Relaxed structures from a DFT study of an adatom of Ti on free-standing monolayer 1T-SnSe2

They can include metastable forms and reference structures, such as a clean host or a free molecule. Learned potentials proposed many of the starting structures, and made any amorphous part.

A slab (Se72Sn36Ti, charge +2), relaxed in rev-vdW-DF2:
109
Lattice="23.0873 0 0 -11.5437 19.9942 0 0 0 19" pbc="T T F"
Se 2.056 1.186 7.584
Se 21.032 1.187 7.585
Se 7.72 4.457 7.644
Se 15.368 4.457 7.644
Se 11.544 11.08 7.645
Se 11.544 17.621 7.585
Se 5.815 1.117 7.65
Se 9.631 1.101 7.681
Se 13.457 1.101 7.681
Se 17.273 1.117 7.651
Se 11.544 4.443 7.655
Se 3.875 4.477 7.65
Se 19.213 4.477 7.651
Se -1.906 7.773 7.727
Se 1.906 7.773 7.727
Se 5.769 7.79 7.681
Se 9.62 7.776 7.655
Se 13.468 7.776 7.655
Se 17.319 7.79 7.682
Se -3.84 11.112 7.726
Se 0 11.11 7.744
Se 3.84 11.113 7.725
Se 7.682 11.103 7.681
Se 15.405 11.103 7.682
Se -1.922 14.439 7.744
Se 1.922 14.439 7.744
Se 9.604 14.4 7.651
Se 13.484 14.4 7.651
Se -5.765 14.456 7.728
Se 5.766 14.457 7.727
Se -3.859 17.759 7.728
Se 0 17.763 7.725
Se 3.859 17.759 7.728
Se 0 4.404 7.76
Se -7.729 17.792 7.76
Se 7.73 17.793 7.761
Sn 0 0 8.715
Sn 5.83 3.366 9.239
Sn 17.257 3.366 9.239
Sn 11.544 13.262 9.24
Sn 3.957 0.05 9.257
Sn 7.737 0.001 9.296
Sn 11.544 -0.001 9.304
Sn 15.351 0.001 9.296
Sn 19.131 0.05 9.258
Sn 9.636 3.338 9.265
Sn 13.451 3.338 9.265
Sn 2.022 3.401 9.256
Sn 21.066 3.401 9.257
Sn -3.869 6.699 9.296
Sn 3.869 6.699 9.295
Sn 7.709 6.676 9.265
Sn 11.544 6.665 9.26
Sn 15.378 6.676 9.265
Sn -5.771 9.997 9.305
Sn -1.923 10.007 9.34
Sn 1.923 10.007 9.339
Sn 5.772 9.997 9.304
Sn 9.617 9.98 9.266
Sn 13.471 9.98 9.266
Sn -7.676 13.293 9.297
Sn -3.838 13.325 9.341
Sn 3.839 13.325 9.34
Sn 7.677 13.294 9.296
Sn 9.609 16.542 9.257
Sn 13.479 16.542 9.257
Sn -1.915 16.656 9.341
Sn 1.916 16.656 9.34
Sn 0 6.698 9.354
Sn 0 13.329 9.355
Sn -5.743 16.645 9.355
Sn 5.743 16.645 9.354
Se 3.868 2.233 10.853
Se 7.695 2.236 10.872
Se 11.544 2.231 10.885
Se 15.392 2.236 10.872
Se 19.219 2.233 10.854
Se -1.949 5.543 10.912
Se 1.95 5.542 10.911
Se 5.784 5.546 10.871
Se 17.304 5.546 10.872
Se 9.621 5.555 10.865
Se 13.466 5.555 10.865
Se -3.856 8.883 10.923
Se 3.856 8.883 10.923
Se 7.704 8.882 10.885
Se 11.544 8.884 10.866
Se 15.384 8.881 10.885
Se -5.778 12.213 10.924
Se 5.779 12.213 10.923
Se 9.632 12.212 10.872
Se 13.455 12.212 10.873
Se -7.719 15.535 10.913
Se 7.719 15.535 10.912
Se 11.544 15.528 10.854
Se -5.769 18.911 10.912
Se -1.922 18.892 10.924
Se 1.923 18.892 10.923
Se 5.769 18.911 10.913
Se 0 8.89 10.954
Se -1.927 12.216 10.952
Se 1.928 12.216 10.952
Se -3.845 15.549 10.955
Se 3.845 15.549 10.955
Se 0 15.555 10.952
Se -0.001 2.361 11.076
Se -9.495 18.812 11.079
Se 9.5 18.815 11.077
Ti 0.004 -0.001 11.416

A slab (Se128Sn64Ti, charge +2), relaxed in r2SCAN+rVV10:
193
Lattice="30.5237 0 0 -15.2619 26.4343 0 0 0 19" pbc="T T F"
Se 2.042 1.174 7.628
Se 28.485 1.173 7.624
Se 15.262 24.072 7.64
Se 5.766 1.112 7.702
Se 9.554 1.103 7.727
Se 13.357 1.106 7.732
Se 17.164 1.106 7.728
Se 20.97 1.102 7.719
Se 24.759 1.11 7.694
Se 3.85 4.435 7.695
Se 7.663 4.424 7.703
Se 11.461 4.413 7.729
Se 15.261 4.412 7.736
Se 19.061 4.413 7.722
Se 22.86 4.422 7.691
Se 26.676 4.433 7.685
Se -1.895 7.696 7.73
Se 1.901 7.697 7.738
Se 5.736 7.724 7.723
Se 9.553 7.722 7.732
Se 13.359 7.716 7.744
Se 17.162 7.716 7.74
Se 20.969 7.721 7.719
Se 24.789 7.722 7.705
Se -3.816 11.009 7.713
Se 0.003 11.005 7.722
Se 3.819 11.008 7.729
Se 7.64 11.019 7.739
Se 19.069 11.016 7.741
Se 22.882 11.019 7.722
Se -5.731 14.32 7.719
Se -1.908 14.316 7.708
Se 1.913 14.314 7.713
Se 5.732 14.318 7.732
Se 17.168 14.306 7.747
Se 20.978 14.316 7.739
Se -7.641 17.629 7.741
Se -3.823 17.627 7.718
Se 0.001 17.624 7.707
Se 3.825 17.624 7.72
Se 7.643 17.627 7.748
Se 15.26 17.586 7.73
Se 19.08 17.608 7.744
Se -5.736 20.932 7.745
Se -1.914 20.931 7.719
Se 1.914 20.93 7.716
Se 5.737 20.93 7.743
Se 13.344 20.879 7.723
Se 17.178 20.881 7.721
Se -3.824 24.234 7.736
Se -0.001 24.236 7.724
Se 3.824 24.233 7.73
Se 0.002 4.358 7.786
Se 11.452 11.016 7.751
Se 15.26 11.013 7.752
Se 9.544 14.315 7.751
Se 13.353 14.306 7.752
Se 11.443 17.608 7.751
Se -9.547 20.942 7.764
Se 9.548 20.939 7.767
Se -7.649 24.227 7.757
Se 7.65 24.225 7.753
Se 11.487 24.248 7.806
Se -11.486 24.25 7.809
Sn 0 -0.001 8.704
Sn 3.93 0.045 9.287
Sn 7.686 0.002 9.312
Sn 11.469 0 9.314
Sn 15.262 -0.001 9.309
Sn 19.055 0 9.306
Sn 22.839 0.002 9.306
Sn 26.594 0.045 9.282
Sn 5.79 3.343 9.269
Sn 9.571 3.315 9.3
Sn 13.364 3.308 9.316
Sn 17.16 3.308 9.312
Sn 20.953 3.315 9.291
Sn 24.734 3.342 9.259
Sn 2.004 3.38 9.277
Sn 28.52 3.38 9.271
Sn 0 6.649 9.337
Sn 7.657 6.631 9.299
Sn 11.459 6.616 9.317
Sn 15.262 6.611 9.324
Sn 19.065 6.616 9.31
Sn 22.868 6.631 9.284
Sn -3.844 6.654 9.288
Sn 3.845 6.655 9.302
Sn -5.734 9.932 9.291
Sn -1.911 9.934 9.299
Sn 1.911 9.934 9.31
Sn 5.735 9.932 9.312
Sn 9.547 9.92 9.324
Sn 13.357 9.911 9.333
Sn 17.167 9.911 9.328
Sn 20.977 9.92 9.31
Sn -7.63 13.217 9.306
Sn -3.815 13.225 9.288
Sn 0 13.227 9.29
Sn 3.815 13.225 9.302
Sn 7.63 13.218 9.323
Sn 11.445 13.207 9.336
Sn 15.262 13.203 9.335
Sn 19.079 13.207 9.327
Sn -9.527 16.502 9.324
Sn -5.716 16.518 9.304
Sn -1.905 16.523 9.287
Sn 1.906 16.523 9.288
Sn 5.717 16.518 9.311
Sn 9.528 16.502 9.334
Sn 13.347 16.488 9.328
Sn 17.177 16.488 9.323
Sn 15.262 19.749 9.297
Sn -11.421 19.778 9.328
Sn -7.614 19.813 9.332
Sn -3.807 19.82 9.306
Sn 0 19.823 9.288
Sn 3.807 19.821 9.302
Sn 7.615 19.812 9.335
Sn 11.421 19.778 9.334
Sn 13.336 23.009 9.299
Sn 17.187 23.009 9.299
Sn -5.703 23.122 9.327
Sn -1.901 23.126 9.304
Sn 1.901 23.126 9.299
Sn 5.704 23.122 9.322
Sn -9.503 23.11 9.365
Sn 9.503 23.11 9.364
Se 26.695 2.215 10.846
Se 3.827 2.214 10.853
Se 7.632 2.212 10.873
Se 11.447 2.201 10.891
Se 15.263 2.197 10.894
Se 19.079 2.201 10.884
Se 22.893 2.213 10.864
Se -1.933 5.511 10.882
Se 1.929 5.51 10.889
Se 5.728 5.505 10.869
Se 9.536 5.506 10.883
Se 13.353 5.504 10.899
Se 17.174 5.504 10.895
Se 20.99 5.506 10.873
Se 24.796 5.507 10.855
Se -3.817 8.819 10.875
Se -0.003 8.824 10.899
Se 3.814 8.819 10.891
Se 7.626 8.81 10.893
Se 11.443 8.808 10.905
Se 15.264 8.808 10.909
Se 19.084 8.809 10.896
Se 22.9 8.811 10.876
Se -5.715 12.118 10.876
Se -1.907 12.122 10.872
Se 1.903 12.123 10.881
Se 5.714 12.12 10.894
Se 9.531 12.115 10.909
Se 13.353 12.114 10.915
Se 17.174 12.114 10.91
Se 20.995 12.114 10.896
Se -7.619 15.416 10.893
Se -3.807 15.419 10.872
Se -0.001 15.422 10.867
Se 3.806 15.422 10.88
Se 7.618 15.42 10.904
Se 11.443 15.419 10.915
Se 15.264 15.42 10.907
Se 19.083 15.418 10.906
Se -9.529 18.717 10.912
Se -5.712 18.718 10.895
Se -1.901 18.72 10.873
Se 1.902 18.721 10.872
Se 5.71 18.721 10.897
Se 9.529 18.719 10.919
Se 13.36 18.721 10.899
Se 17.166 18.72 10.896
Se -11.456 22.01 10.915
Se -7.618 22.023 10.926
Se -3.806 22.022 10.893
Se 0.001 22.021 10.877
Se 3.806 22.024 10.888
Se 7.616 22.025 10.925
Se 11.456 22.013 10.916
Se 15.262 22.017 10.874
Se -5.713 25.332 10.901
Se -1.903 25.326 10.89
Se 1.906 25.326 10.886
Se 5.714 25.333 10.895
Se -9.525 25.356 10.905
Se 9.525 25.358 10.901
Se -0.001 2.366 11.064
Se -13.217 25.259 11.077
Se 13.216 25.259 11.075
Ti -0.001 0.006 11.376

A slab (Se72Sn36Ti, charge +1, net moment 1 μB), relaxed in rev-vdW-DF2:
109
Lattice="23.0873 0 0 -11.5437 19.9942 0 0 0 19" pbc="T T F"
Se 2.049 1.19 7.608
Se 21.029 1.178 7.588
Se 11.529 17.626 7.596
Se 5.815 1.105 7.682
Se 9.628 1.101 7.716
Se 13.457 1.096 7.718
Se 17.263 1.123 7.685
Se 11.538 4.445 7.691
Se 3.866 4.483 7.681
Se 7.727 4.456 7.676
Se 15.373 4.46 7.683
Se 19.201 4.485 7.688
Se 5.765 7.791 7.715
Se 9.619 7.772 7.689
Se 13.466 7.777 7.691
Se 17.32 7.786 7.72
Se 7.676 11.106 7.714
Se 11.553 11.08 7.677
Se 15.402 11.107 7.717
Se 9.6 14.396 7.678
Se 13.49 14.395 7.683
Se 0.013 4.414 7.787
Se -1.914 7.778 7.764
Se 1.907 7.769 7.762
Se -3.831 11.113 7.762
Se -0.006 11.115 7.782
Se 3.844 11.114 7.761
Se -1.916 14.432 7.78
Se 1.919 14.44 7.782
Se 5.767 14.45 7.759
Se -5.764 14.454 7.761
Se -7.71 17.79 7.784
Se -3.862 17.76 7.76
Se 0.007 17.762 7.761
Se 3.848 17.766 7.762
Se 7.733 17.789 7.783
Sn 23.077 0.001 8.716
Sn 3.951 0.045 9.289
Sn 7.733 0 9.328
Sn 11.544 0 9.34
Sn 15.354 0.004 9.331
Sn 19.135 0.054 9.285
Sn 9.633 3.337 9.299
Sn 13.451 3.34 9.304
Sn 2.017 3.402 9.286
Sn 5.824 3.361 9.269
Sn 17.258 3.367 9.278
Sn 21.066 3.394 9.291
Sn 3.867 6.697 9.328
Sn 7.707 6.674 9.298
Sn 11.543 6.665 9.293
Sn 15.377 6.676 9.305
Sn 19.218 6.696 9.334
Sn -5.772 9.997 9.342
Sn 5.771 9.998 9.337
Sn 9.618 9.982 9.299
Sn 13.471 9.981 9.3
Sn -7.677 13.297 9.329
Sn 7.679 13.296 9.326
Sn 11.546 13.267 9.27
Sn 9.61 16.544 9.28
Sn 13.477 16.55 9.289
Sn -0.005 6.691 9.388
Sn -1.924 10.006 9.377
Sn 1.922 10.004 9.376
Sn -3.839 13.325 9.375
Sn 0.001 13.329 9.393
Sn 3.842 13.328 9.375
Sn -5.747 16.645 9.384
Sn -1.916 16.656 9.375
Sn 1.919 16.658 9.376
Sn 5.75 16.652 9.385
Se 3.854 2.236 10.886
Se 7.7 2.231 10.903
Se 11.533 2.231 10.92
Se 15.392 2.235 10.908
Se 19.197 2.232 10.894
Se 1.955 5.543 10.942
Se 17.302 5.548 10.909
Se -1.958 5.552 10.949
Se 5.782 5.551 10.902
Se 9.623 5.554 10.897
Se 13.457 5.564 10.903
Se 7.697 8.88 10.917
Se 11.549 8.879 10.898
Se 15.374 8.882 10.922
Se 9.631 12.215 10.901
Se 13.458 12.211 10.904
Se -7.707 15.525 10.944
Se 7.73 15.526 10.94
Se 11.523 15.523 10.886
Se -5.761 18.908 10.942
Se 5.765 18.926 10.944
Se -3.852 8.879 10.961
Se -0.008 8.886 10.99
Se 3.864 8.878 10.957
Se -5.783 12.218 10.958
Se -1.926 12.216 10.988
Se 1.929 12.22 10.987
Se 5.784 12.212 10.955
Se -3.853 15.549 10.987
Se 0.006 15.554 10.987
Se 3.842 15.552 10.988
Se -1.925 18.9 10.957
Se 1.926 18.893 10.958
Se 0.017 2.364 11.113
Se -9.501 18.825 11.109
Se 9.492 18.801 11.112
Ti 23.079 0 11.412

A slab (Se128Sn64Ti, charge +1, net moment 1 μB), relaxed in r2SCAN+rVV10:
193
Lattice="30.5237 0 0 -15.2619 26.4343 0 0 0 19" pbc="T T F"
Se 2.029 1.19 7.649
Se 28.466 1.179 7.649
Se 15.238 24.085 7.63
Se 5.765 1.101 7.721
Se 3.831 4.445 7.734
Se 7.659 4.418 7.72
Se 11.459 4.402 7.738
Se 9.542 7.715 7.732
Se 13.359 7.707 7.733
Se 11.445 11.014 7.731
Se 15.266 11.008 7.732
Se 13.352 14.306 7.725
Se 17.182 14.304 7.735
Se 11.428 17.614 7.744
Se 15.271 17.592 7.711
Se 19.097 17.609 7.749
Se 13.335 20.886 7.719
Se 17.191 20.884 7.718
Se 9.559 1.093 7.751
Se 13.367 1.089 7.776
Se 17.169 1.095 7.799
Se 20.969 1.099 7.807
Se 24.744 1.125 7.779
Se 15.27 4.399 7.761
Se 19.069 4.406 7.783
Se 22.868 4.426 7.787
Se 26.664 4.449 7.788
Se -1.909 7.712 7.842
Se 1.885 7.707 7.819
Se 5.718 7.729 7.759
Se 17.175 7.706 7.755
Se 20.983 7.718 7.786
Se 24.796 7.726 7.816
Se -3.808 11.016 7.84
Se -0.01 11.018 7.845
Se 3.8 11.019 7.808
Se 7.619 11.023 7.76
Se 19.09 11.011 7.762
Se 22.9 11.019 7.806
Se -5.711 14.317 7.823
Se -1.904 14.317 7.848
Se 1.898 14.322 7.839
Se 5.709 14.324 7.8
Se 9.525 14.319 7.754
Se 21.004 14.31 7.778
Se -7.612 17.62 7.798
Se -3.806 17.62 7.834
Se 0.002 17.622 7.847
Se 3.806 17.629 7.832
Se 7.62 17.632 7.795
Se -9.528 20.933 7.781
Se -5.709 20.917 7.809
Se -1.901 20.92 7.831
Se 1.91 20.923 7.84
Se 5.717 20.934 7.831
Se 9.531 20.944 7.799
Se -11.459 24.248 7.805
Se -7.635 24.219 7.782
Se -3.805 24.218 7.796
Se 0.005 24.223 7.817
Se 3.819 24.228 7.829
Se 7.629 24.236 7.826
Se 11.476 24.255 7.841
Se 0.004 4.381 7.852
Sn 30.508 0.003 8.697
Sn 3.918 0.035 9.306
Sn 7.677 -0.002 9.332
Sn 26.606 0.051 9.348
Sn 5.776 3.332 9.293
Sn 9.563 3.31 9.312
Sn 13.36 3.306 9.336
Sn 1.994 3.377 9.324
Sn 7.649 6.624 9.313
Sn 11.455 6.613 9.31
Sn 15.26 6.611 9.327
Sn 9.544 9.917 9.318
Sn 13.355 9.911 9.308
Sn 17.167 9.913 9.327
Sn 7.631 13.217 9.349
Sn 11.446 13.209 9.313
Sn 15.263 13.205 9.306
Sn 19.08 13.209 9.337
Sn 9.531 16.506 9.342
Sn 13.352 16.495 9.303
Sn 17.178 16.493 9.308
Sn -11.422 19.785 9.33
Sn 11.427 19.784 9.335
Sn 15.267 19.761 9.284
Sn 13.339 23.014 9.308
Sn 17.186 23.024 9.305
Sn 11.465 -0.003 9.353
Sn 15.262 0 9.378
Sn 19.059 0.003 9.395
Sn 22.846 0.007 9.391
Sn 17.16 3.308 9.362
Sn 20.956 3.317 9.377
Sn 24.74 3.342 9.361
Sn 28.524 3.367 9.36
Sn -0.007 6.638 9.429
Sn 3.838 6.648 9.354
Sn 19.065 6.616 9.355
Sn 22.868 6.631 9.381
Sn 26.68 6.648 9.404
Sn -5.734 9.929 9.405
Sn -1.913 9.929 9.427
Sn 1.907 9.925 9.407
Sn 5.731 9.928 9.355
Sn 20.977 9.92 9.366
Sn -7.63 13.218 9.384
Sn -3.816 13.222 9.42
Sn 0 13.224 9.428
Sn 3.815 13.222 9.396
Sn -9.527 16.505 9.355
Sn -5.717 16.518 9.4
Sn -1.905 16.522 9.426
Sn 1.907 16.523 9.422
Sn 5.72 16.52 9.389
Sn -7.616 19.813 9.376
Sn -3.807 19.821 9.407
Sn 0.002 19.824 9.422
Sn 3.811 19.824 9.418
Sn 7.622 19.82 9.388
Sn -9.51 23.11 9.375
Sn -5.707 23.122 9.375
Sn -1.901 23.126 9.396
Sn 1.905 23.129 9.411
Sn 5.711 23.128 9.412
Sn 9.514 23.121 9.41
Se 3.825 2.211 10.885
Se 7.638 2.209 10.891
Se 11.44 2.211 10.913
Se 15.252 2.212 10.939
Se 26.673 2.209 10.942
Se 5.74 5.503 10.898
Se 9.543 5.508 10.888
Se 13.347 5.515 10.902
Se 17.156 5.516 10.926
Se 7.641 8.807 10.907
Se 11.45 8.811 10.889
Se 15.252 8.816 10.898
Se 19.062 8.817 10.928
Se 5.739 12.113 10.947
Se 9.549 12.112 10.905
Se 13.355 12.114 10.886
Se 17.158 12.118 10.901
Se 20.97 12.12 10.943
Se 7.645 15.412 10.94
Se 11.454 15.412 10.898
Se 15.264 15.412 10.882
Se 19.065 15.418 10.913
Se -9.546 18.718 10.936
Se 9.551 18.71 10.938
Se 13.366 18.711 10.883
Se 17.165 18.713 10.886
Se -11.447 21.997 10.921
Se 11.474 21.993 10.933
Se 15.245 22.001 10.879
Se -9.517 25.347 10.92
Se -5.721 25.343 10.936
Se 19.061 2.214 10.959
Se 22.884 2.216 10.955
Se -1.935 5.512 10.984
Se 1.946 5.505 10.951
Se 20.965 5.52 10.95
Se 24.783 5.509 10.962
Se -3.824 8.816 10.996
Se 0.001 8.814 11.005
Se 3.837 8.81 10.955
Se 22.872 8.818 10.966
Se -5.737 12.122 10.985
Se -1.909 12.119 11.007
Se 1.917 12.115 10.991
Se -7.64 15.419 10.96
Se -3.823 15.423 10.997
Se 0.004 15.421 11.006
Se 3.826 15.417 10.982
Se -5.728 18.725 10.975
Se -1.91 18.729 10.999
Se 1.912 18.725 11.001
Se 5.734 18.721 10.978
Se -7.633 22.027 10.958
Se -3.817 22.034 10.973
Se -0.004 22.035 10.99
Se 3.818 22.03 10.994
Se 7.631 22.023 10.987
Se -1.911 25.34 10.956
Se 1.899 25.343 10.976
Se 5.717 25.338 10.983
Se 9.527 25.36 10.968
Se 0.034 2.36 11.126
Se 13.21 25.223 11.121
Se -13.219 25.267 11.089
Ti 15.251 26.428 11.37

A slab (Se72Sn36Ti), relaxed in rev-vdW-DF2:
109
Lattice="23.0873 0 0 -11.5437 19.9942 0 0 0 19" pbc="T T F"
Se 2.034 1.212 7.597
Se 21.052 1.211 7.595
Se 11.542 17.621 7.64
Se 5.836 1.121 7.72
Se 17.25 1.122 7.721
Se 7.724 4.438 7.711
Se 11.543 4.445 7.724
Se 15.364 4.438 7.711
Se 3.885 4.487 7.708
Se 19.201 4.487 7.709
Se 5.757 7.798 7.746
Se 9.63 7.784 7.721
Se 13.457 7.784 7.721
Se 17.33 7.798 7.746
Se 7.68 11.109 7.748
Se 11.544 11.067 7.706
Se 15.406 11.109 7.747
Se 9.581 14.416 7.716
Se 13.505 14.417 7.716
Se 9.618 1.105 7.753
Se 13.469 1.105 7.753
Se 0.001 4.398 7.802
Se -1.928 7.784 7.788
Se 1.927 7.783 7.787
Se -3.838 11.101 7.792
Se -0.001 11.113 7.813
Se 3.839 11.101 7.792
Se -1.905 14.444 7.814
Se 1.905 14.445 7.814
Se -5.776 14.466 7.795
Se 5.776 14.466 7.796
Se 0 17.746 7.796
Se -7.719 17.754 7.817
Se -3.851 17.762 7.797
Se 3.85 17.763 7.798
Se 7.72 17.753 7.818
Sn -0.001 0.018 8.712
Sn 3.942 0.052 9.328
Sn 19.145 0.053 9.329
Sn 9.635 3.338 9.336
Sn 13.451 3.338 9.336
Sn 2.022 3.396 9.303
Sn 5.826 3.36 9.305
Sn 17.26 3.36 9.306
Sn 21.065 3.395 9.304
Sn 7.71 6.674 9.333
Sn 11.543 6.666 9.324
Sn 15.377 6.674 9.333
Sn 9.618 9.987 9.329
Sn 13.469 9.987 9.329
Sn 11.544 13.278 9.301
Sn 9.603 16.554 9.328
Sn 13.483 16.555 9.328
Sn 7.731 0.002 9.367
Sn 11.544 0 9.377
Sn 15.356 0.003 9.367
Sn -0.001 6.682 9.412
Sn 3.869 6.693 9.357
Sn 19.218 6.693 9.357
Sn -5.772 9.997 9.369
Sn -1.924 10 9.404
Sn 1.923 10 9.404
Sn 5.771 9.997 9.37
Sn -7.678 13.3 9.361
Sn -3.842 13.328 9.407
Sn 0 13.328 9.423
Sn 3.841 13.328 9.407
Sn 7.677 13.3 9.362
Sn -5.747 16.657 9.422
Sn -1.916 16.658 9.41
Sn 1.916 16.659 9.41
Sn 5.747 16.658 9.423
Se 7.699 2.236 10.94
Se 15.388 2.236 10.94
Se 3.87 2.286 10.926
Se 19.214 2.286 10.927
Se 5.777 5.545 10.933
Se 17.309 5.545 10.933
Se 9.642 5.553 10.933
Se 13.444 5.554 10.933
Se 7.707 8.901 10.95
Se 11.544 8.884 10.926
Se 15.379 8.901 10.95
Se 9.62 12.207 10.935
Se 13.467 12.207 10.935
Se 11.542 15.55 10.927
Se 11.542 2.253 10.957
Se -1.977 5.529 10.969
Se 1.977 5.529 10.968
Se -3.858 8.877 10.986
Se -0.001 8.9 11.017
Se 3.858 8.878 10.986
Se -5.796 12.203 10.989
Se -1.917 12.207 11.017
Se 1.917 12.208 11.017
Se 5.795 12.203 10.99
Se -7.713 15.525 10.978
Se 7.713 15.525 10.979
Se -3.846 15.566 11.023
Se 0 15.552 11.021
Se 3.844 15.566 11.024
Se -5.739 18.904 10.985
Se -1.937 18.89 10.995
Se 1.937 18.89 10.995
Se 5.738 18.905 10.986
Se 0.001 2.388 11.147
Se -9.521 18.789 11.153
Se 9.52 18.787 11.154
Ti -0.001 0.017 11.405

A slab (Se128Sn64Ti), relaxed in r2SCAN+rVV10:
193
Lattice="30.5237 0 0 -15.2619 26.4343 0 0 0 19" pbc="T T F"
Se 2.017 1.213 7.633
Se 28.49 1.213 7.651
Se 15.262 17.589 7.743
Se 17.2 20.9 7.743
Se 15.254 24.086 7.669
Se 5.782 1.112 7.761
Se 9.557 1.096 7.788
Se 13.371 1.092 7.806
Se 17.163 1.093 7.823
Se 20.972 1.097 7.831
Se 24.735 1.116 7.807
Se 3.853 4.447 7.76
Se 7.663 4.409 7.758
Se 11.464 4.405 7.775
Se 15.267 4.395 7.789
Se 19.067 4.403 7.804
Se 22.862 4.408 7.803
Se 26.66 4.445 7.795
Se -1.914 7.711 7.847
Se 1.903 7.712 7.833
Se 5.722 7.732 7.788
Se 9.551 7.72 7.769
Se 13.357 7.711 7.767
Se 17.175 7.709 7.779
Se 20.977 7.716 7.799
Se 24.799 7.727 7.821
Se -3.809 11.009 7.846
Se 3.805 11.014 7.831
Se 7.626 11.024 7.795
Se 11.444 11.013 7.768
Se 15.264 11.013 7.763
Se 19.084 11.01 7.781
Se 22.897 11.019 7.814
Se -5.715 14.32 7.833
Se 5.714 14.326 7.829
Se 9.522 14.323 7.791
Se 13.352 14.315 7.761
Se 17.174 14.313 7.762
Se 21.003 14.318 7.794
Se -7.614 17.619 7.815
Se -3.805 17.621 7.848
Se 7.615 17.626 7.827
Se 11.427 17.617 7.782
Se 19.095 17.613 7.773
Se -9.531 20.943 7.807
Se -5.703 20.925 7.83
Se 9.529 20.949 7.833
Se 13.318 20.902 7.753
Se -11.464 24.216 7.829
Se -7.624 24.226 7.812
Se -3.804 24.215 7.823
Se 0.005 24.223 7.841
Se -0.006 4.367 7.865
Se -0.004 11.014 7.856
Se -1.899 14.318 7.857
Se 1.897 14.321 7.856
Se 0.001 17.617 7.863
Se 3.807 17.626 7.857
Se -1.904 20.921 7.851
Se 1.91 20.923 7.862
Se 5.706 20.932 7.856
Se 3.812 24.218 7.851
Se 7.624 24.231 7.853
Se 11.459 24.22 7.86
Sn -0.004 0.024 8.695
Sn 3.904 0.042 9.347
Sn 5.779 3.328 9.332
Sn 2.001 3.367 9.342
Sn 11.458 6.613 9.348
Sn 13.356 9.914 9.343
Sn 15.262 13.212 9.338
Sn 13.35 16.506 9.338
Sn 17.174 16.505 9.336
Sn 15.262 19.779 9.314
Sn 13.33 23.029 9.345
Sn 17.193 23.031 9.332
Sn 7.673 0.001 9.37
Sn 11.464 -0.001 9.387
Sn 15.262 -0.001 9.405
Sn 19.06 0 9.419
Sn 22.85 0.003 9.419
Sn 26.62 0.044 9.384
Sn 9.567 3.31 9.353
Sn 13.362 3.305 9.37
Sn 17.161 3.306 9.386
Sn 20.956 3.311 9.396
Sn 24.743 3.329 9.379
Sn 28.521 3.364 9.366
Sn -0.001 6.624 9.439
Sn 3.843 6.64 9.377
Sn 7.654 6.621 9.351
Sn 15.262 6.61 9.356
Sn 19.066 6.613 9.372
Sn 22.869 6.622 9.39
Sn 26.681 6.639 9.408
Sn -1.91 9.916 9.431
Sn 1.909 9.916 9.421
Sn 5.734 9.923 9.385
Sn 9.545 9.918 9.355
Sn 17.167 9.914 9.351
Sn 20.978 9.918 9.377
Sn 24.789 9.923 9.409
Sn -7.631 13.217 9.392
Sn -3.816 13.217 9.426
Sn 0 13.217 9.438
Sn 3.815 13.218 9.418
Sn 7.631 13.217 9.383
Sn 11.446 13.214 9.351
Sn 19.078 13.214 9.357
Sn -9.528 16.511 9.372
Sn -5.718 16.52 9.411
Sn -1.906 16.519 9.438
Sn 1.906 16.52 9.44
Sn 5.719 16.52 9.418
Sn 9.528 16.511 9.379
Sn -11.423 19.794 9.356
Sn -7.62 19.823 9.397
Sn -3.809 19.823 9.425
Sn 0 19.824 9.44
Sn 3.81 19.823 9.441
Sn 7.621 19.824 9.42
Sn 11.423 19.793 9.372
Sn -9.51 23.126 9.403
Sn -5.707 23.126 9.402
Sn -1.903 23.128 9.42
Sn 1.903 23.128 9.433
Sn 5.708 23.127 9.436
Sn 9.511 23.127 9.44
Se 7.645 2.213 10.93
Se 3.84 2.258 10.93
Se 5.744 5.504 10.928
Se 9.559 5.511 10.928
Se 13.351 5.515 10.935
Se 17.163 5.517 10.95
Se 7.648 8.817 10.943
Se 11.453 8.814 10.925
Se 15.258 8.822 10.927
Se 19.065 8.818 10.944
Se 9.547 12.112 10.941
Se 13.362 12.115 10.921
Se 17.159 12.118 10.926
Se 11.456 15.421 10.934
Se 15.263 15.418 10.913
Se 19.068 15.425 10.933
Se 13.359 18.712 10.92
Se 17.171 18.714 10.913
Se -11.447 21.998 10.946
Se 15.264 22.026 10.91
Se 11.451 2.219 10.951
Se 15.256 2.212 10.967
Se 19.062 2.221 10.983
Se 22.877 2.215 10.978
Se 26.687 2.259 10.968
Se -1.951 5.499 10.989
Se 1.962 5.497 10.97
Se 20.958 5.516 10.966
Se 24.782 5.509 10.969
Se -3.828 8.814 10.999
Se 0.003 8.818 11.014
Se 3.833 8.809 10.977
Se 22.873 8.823 10.972
Se -5.74 12.115 10.99
Se -1.909 12.11 11.012
Se 1.911 12.107 11.006
Se 5.741 12.109 10.976
Se 20.975 12.118 10.954
Se -7.639 15.417 10.972
Se -3.824 15.421 11.005
Se 0 15.415 11.018
Se 3.822 15.417 11.005
Se 7.639 15.411 10.973
Se -9.551 18.712 10.958
Se -5.726 18.721 10.991
Se -1.915 18.722 11.014
Se 1.91 18.72 11.021
Se 5.724 18.717 11.006
Se 9.553 18.706 10.974
Se -7.628 22.037 10.984
Se -3.816 22.031 10.996
Se -0.005 22.036 11.012
Se 3.81 22.028 11.018
Se 7.627 22.032 11.016
Se 11.456 21.994 10.969
Se -9.497 25.345 10.961
Se -5.721 25.34 10.968
Se -1.904 25.34 10.985
Se 1.893 25.339 11.001
Se 5.715 25.338 11.008
Se 9.501 25.344 11.003
Se -13.246 25.224 11.126
Se 13.255 25.216 11.148
Se 0.01 2.401 11.156
Ti 0.004 0.023 11.367
